Relaxed structures: I-42m Cu2ZnSiTe4(001) on P-4m2 AlInAs2(100) [zincblende (110)]

2 cells of Cu2ZnSiTe4(001) on 3 of AlInAs2(100), with [010] along [001]; the film is strained by +4.3% and −0.9% in the plane and −2.0% along its normal. The learned potential PET-MAD placed the film on the substrate, for up to three pairs of terminations. DFT then relaxed up to 6 Å on each side of the interface, with the rest of the substrate held and the rest of the film rigid, and the same atoms of each slab alone.

The interface (18 Al, 36 As, 16 Cu, 18 In, 8 Si, 32 Te and 8 Zn atoms), relaxed in r2SCAN+rVV10:
136
Lattice="0 5.8982 0 -12.4194 0 0 0 0 60.48" pbc="T T F"
As -8.284 1.471 6.875
As -4.144 1.471 6.875
As -0.004 1.471 6.875
Al -10.353 2.555 7.618
Al -6.213 2.555 7.618
Al -2.074 2.555 7.618
In -12.418 0.035 9.107
In -8.278 0.035 9.107
In -4.138 0.035 9.107
As -10.349 4.321 9.286
As -6.209 4.321 9.286
As -2.07 4.321 9.286
As -8.28 1.577 11.273
As -4.14 1.577 11.273
As 0 1.577 11.273
Al -10.35 2.933 11.328
Al -6.21 2.933 11.328
Al -2.07 2.933 11.328
In -8.28 0 13.371
In -4.14 0 13.371
In 0 0 13.371
As -10.35 4.297 13.371
As -6.21 4.297 13.371
As -2.07 4.297 13.371
As -8.28 1.601 15.441
As -4.14 1.601 15.441
As 0 1.601 15.441
Al -10.35 2.949 15.441
Al -6.21 2.949 15.441
Al -2.07 2.949 15.441
In -8.28 0 17.511
In -4.14 0 17.511
In 0 0 17.511
As -10.35 4.297 17.511
As -6.21 4.297 17.511
As -2.07 4.297 17.511
As -8.28 1.601 19.581
As -4.14 1.601 19.581
As 0 1.601 19.581
Al -10.35 2.949 19.581
Al -6.21 2.949 19.581
Al -2.07 2.949 19.581
In -8.28 0 21.65
In -4.14 0 21.65
In 0 0 21.65
As -10.35 4.297 21.65
As -6.21 4.297 21.65
As -2.07 4.297 21.65
As -8.28 1.601 23.72
As -4.14 1.601 23.72
As 0 1.601 23.72
Al -10.35 2.949 23.72
Al -6.21 2.949 23.72
Al -2.07 2.949 23.72
As -10.343 4.325 25.732
In -4.117 0.046 25.832
In -0.015 0.006 25.811
As -6.17 4.302 25.776
As -2.078 4.296 25.79
In -8.247 5.882 25.768
As -8.244 1.605 27.837
Al -10.312 2.944 27.752
As -4.125 1.646 27.948
As -12.407 1.663 27.872
Al -6.202 2.99 27.867
Al -2.056 3.016 27.909
In -8.185 5.585 29.572
In -4.171 5.582 29.674
As -10.322 4.168 29.831
In -12.305 5.824 29.808
As -1.952 4.284 29.991
As -6.207 4.035 30.066
Cu -3.224 4.14 32.006
Cu -9.816 3.765 32.065
Te -8.124 2.171 32.862
Te -1.954 2.203 32.97
Te -11.316 5.536 32.998
Te -4.999 5.607 32.979
Zn -6.601 3.869 34.365
Zn -0.465 3.865 34.447
Si -9.703 0.982 34.486
Si -3.465 0.967 34.567
Te -11.198 2.419 35.992
Te -5.001 2.422 35.999
Te -8.203 5.399 35.956
Te -1.986 5.402 36.041
Cu -6.593 0.961 37.378
Cu -0.383 0.961 37.378
Cu -9.7 3.907 37.398
Cu -3.491 3.907 37.398
Te -8.086 2.482 38.776
Te -1.877 2.482 38.776
Te -11.31 5.336 38.777
Te -5.101 5.336 38.777
Zn -9.699 0.961 40.285
Zn -3.49 0.961 40.285
Si -6.592 3.907 40.293
Si -0.383 3.907 40.293
Te -11.306 2.477 41.807
Te -5.096 2.477 41.807
Te -8.092 5.34 41.799
Te -1.882 5.34 41.799
Cu -6.596 0.958 43.202
Cu -0.386 0.958 43.202
Cu -9.697 3.91 43.182
Cu -3.488 3.91 43.182
Te -8.206 2.387 44.581
Te -1.996 2.387 44.581
Te -11.191 5.431 44.58
Te -4.981 5.431 44.58
Si -9.697 0.958 46.096
Si -3.488 0.958 46.096
Zn -6.595 3.91 46.089
Zn -0.385 3.91 46.089
Te -11.197 2.391 47.603
Te -4.987 2.391 47.603
Te -8.201 5.426 47.61
Te -1.991 5.426 47.61
Cu -6.593 0.961 48.985
Cu -0.383 0.961 48.985
Cu -9.7 3.907 49.005
Cu -3.491 3.907 49.005
Te -8.084 2.462 50.387
Te -1.874 2.462 50.387
Te -11.315 5.357 50.388
Te -5.105 5.357 50.388
Si -6.594 3.91 51.899
Si -0.385 3.91 51.899
Zn -9.705 0.961 51.954
Zn -3.495 0.961 51.954
Te -11.155 2.711 53.446
Te -4.945 2.711 53.446
Te -8.233 5.127 53.447
Te -2.024 5.127 53.447
Cu -6.602 0.98 53.62
Cu -0.392 0.98 53.62

The strained slab of I-42m Cu2ZnSiTe4(001) alone (16 Cu, 8 Si, 32 Te and 8 Zn atoms), relaxed in r2SCAN+rVV10:
64
Lattice="0 5.8982 0 -12.4194 0 0 0 0 34.56" pbc="T T F"
Cu -9.681 3.924 6.802
Cu -3.471 3.925 6.801
Te -8.038 2.191 7.014
Te -1.828 2.191 7.014
Te -11.319 5.662 7.016
Te -5.109 5.662 7.015
Zn -6.574 3.927 8.521
Zn -0.365 3.927 8.521
Si -9.677 0.977 8.576
Si -3.467 0.977 8.575
Te -11.168 2.422 10.088
Te -4.958 2.422 10.088
Te -8.189 5.429 10.09
Te -1.979 5.429 10.091
Cu -6.573 0.978 11.464
Cu -0.363 0.978 11.464
Cu -9.681 3.925 11.484
Cu -3.471 3.925 11.484
Te -8.066 2.499 12.863
Te -1.857 2.499 12.863
Te -11.29 5.353 12.863
Te -5.081 5.353 12.863
Zn -9.679 0.978 14.371
Zn -3.47 0.978 14.371
Si -6.572 3.924 14.379
Si -0.363 3.924 14.379
Te -11.286 2.494 15.893
Te -5.076 2.494 15.893
Te -8.072 5.358 15.886
Te -1.862 5.358 15.886
Cu -6.576 0.976 17.288
Cu -0.366 0.976 17.288
Cu -9.677 3.927 17.268
Cu -3.468 3.927 17.268
Te -8.186 2.404 18.667
Te -1.976 2.404 18.667
Te -11.171 5.448 18.666
Te -4.961 5.448 18.666
Si -9.677 0.975 20.183
Si -3.468 0.975 20.183
Zn -6.574 3.927 20.175
Zn -0.365 3.927 20.175
Te -11.177 2.409 21.689
Te -4.967 2.409 21.689
Te -8.181 5.443 21.697
Te -1.971 5.443 21.697
Cu -6.573 0.978 23.072
Cu -0.363 0.978 23.072
Cu -9.681 3.925 23.092
Cu -3.471 3.925 23.092
Te -8.064 2.479 24.474
Te -1.854 2.479 24.474
Te -11.295 5.374 24.475
Te -5.085 5.374 24.475
Zn -9.685 0.978 26.041
Zn -3.475 0.978 26.041
Si -6.574 3.927 25.986
Si -0.364 3.927 25.986
Te -11.135 2.728 27.533
Te -4.925 2.728 27.533
Te -8.213 5.144 27.533
Te -2.004 5.144 27.533
Cu -6.582 0.997 27.707
Cu -0.372 0.997 27.707

The interface (18 Al, 36 As, 16 Cu, 18 In, 8 Si, 32 Te and 8 Zn atoms), relaxed in r2SCAN+rVV10:
136
Lattice="0 5.8982 0 -12.4194 0 0 0 0 60.48" pbc="T T F"
As -10.351 4.077 6.9
As -6.212 4.077 6.9
As -2.072 4.077 6.9
In -8.281 5.458 7.554
In -4.142 5.458 7.554
In -0.002 5.458 7.554
As -8.278 1.599 9.146
As -4.139 1.599 9.146
As 0.001 1.599 9.146
Al -10.348 2.947 9.081
Al -6.208 2.947 9.081
Al -2.068 2.947 9.081
As -10.346 4.267 11.203
As -6.206 4.267 11.203
As -2.066 4.267 11.203
In -12.415 5.884 11.242
In -8.275 5.884 11.242
In -4.136 5.884 11.242
As -8.28 1.601 13.287
As -4.14 1.601 13.287
As 0 1.601 13.287
Al -10.35 2.949 13.287
Al -6.21 2.949 13.287
Al -2.07 2.949 13.287
In -8.28 0 15.357
In -4.14 0 15.357
In 0 0 15.357
As -10.35 4.297 15.357
As -6.21 4.297 15.357
As -2.07 4.297 15.357
As -8.28 1.601 17.427
As -4.14 1.601 17.427
As 0 1.601 17.427
Al -10.35 2.949 17.427
Al -6.21 2.949 17.427
Al -2.07 2.949 17.427
In -8.28 0 19.497
In -4.14 0 19.497
In 0 0 19.497
As -10.35 4.297 19.497
As -6.21 4.297 19.497
As -2.07 4.297 19.497
As -8.28 1.601 21.566
As -4.14 1.601 21.566
As 0 1.601 21.566
Al -10.35 2.949 21.566
Al -6.21 2.949 21.566
Al -2.07 2.949 21.566
In -8.28 0 23.636
In -4.14 0 23.636
In 0 0 23.636
As -10.35 4.297 23.636
As -6.21 4.297 23.636
As -2.07 4.297 23.636
As -8.296 1.601 25.696
As -4.125 1.598 25.706
Al -10.375 2.948 25.709
Al -6.209 2.917 25.651
Al -2.059 2.965 25.715
As -0.013 1.576 25.756
As -6.199 4.306 27.668
In -4.16 0.032 27.815
As -2.098 4.329 27.804
As -10.379 4.361 27.764
In -8.272 5.891 27.769
In -0.037 0.051 27.923
Al -6.149 2.563 29.336
Al -2.162 2.659 29.599
Al -10.287 2.859 29.684
As -8.259 1.521 29.892
As -12.382 1.644 30.032
As -4.192 1.348 30.077
Cu -1.484 1.618 31.883
Cu -8.085 1.164 32.191
Te -9.678 2.944 32.893
Te -3.302 2.988 32.931
Te -6.389 5.435 32.892
Te -0.32 5.506 32.922
Zn -11.226 1.249 34.381
Zn -4.905 1.272 34.36
Si -8.031 4.261 34.435
Si -1.8 4.258 34.536
Te -6.551 2.775 35.928
Te -9.545 5.691 35.938
Te -0.321 2.778 35.997
Te -3.337 5.688 35.982
Cu -11.143 4.231 37.342
Cu -4.933 4.231 37.342
Cu -8.041 1.28 37.362
Cu -1.831 1.28 37.362
Te -9.651 2.708 38.741
Te -3.441 2.708 38.741
Te -6.427 5.752 38.74
Te -0.217 5.752 38.74
Zn -8.04 4.231 40.249
Zn -1.83 4.231 40.249
Si -11.143 1.28 40.257
Si -4.933 1.28 40.257
Te -6.432 2.713 41.764
Te -0.222 2.713 41.764
Te -9.646 5.748 41.771
Te -3.437 5.748 41.771
Cu -8.038 1.282 43.146
Cu -1.828 1.282 43.146
Cu -11.146 4.229 43.166
Cu -4.936 4.229 43.166
Te -9.531 2.803 44.544
Te -3.322 2.803 44.544
Te -6.546 5.657 44.545
Te -0.336 5.657 44.545
Zn -11.145 1.282 46.053
Zn -4.935 1.282 46.053
Si -8.038 4.229 46.061
Si -1.828 4.229 46.061
Te -6.541 2.799 47.575
Te -0.332 2.799 47.575
Te -9.537 5.662 47.567
Te -3.327 5.662 47.567
Cu -11.143 4.231 48.949
Cu -4.933 4.231 48.949
Cu -8.041 1.28 48.97
Cu -1.831 1.28 48.97
Te -9.655 2.729 50.353
Te -3.446 2.729 50.353
Te -6.424 5.733 50.351
Te -0.215 5.733 50.351
Si -11.144 1.283 51.864
Si -4.935 1.283 51.864
Zn -8.045 4.231 51.919
Zn -1.836 4.231 51.919
Te -9.495 0.083 53.411
Te -3.285 0.083 53.411
Te -6.574 2.5 53.411
Te -0.364 2.5 53.411
Cu -11.152 4.251 53.584
Cu -4.942 4.251 53.584
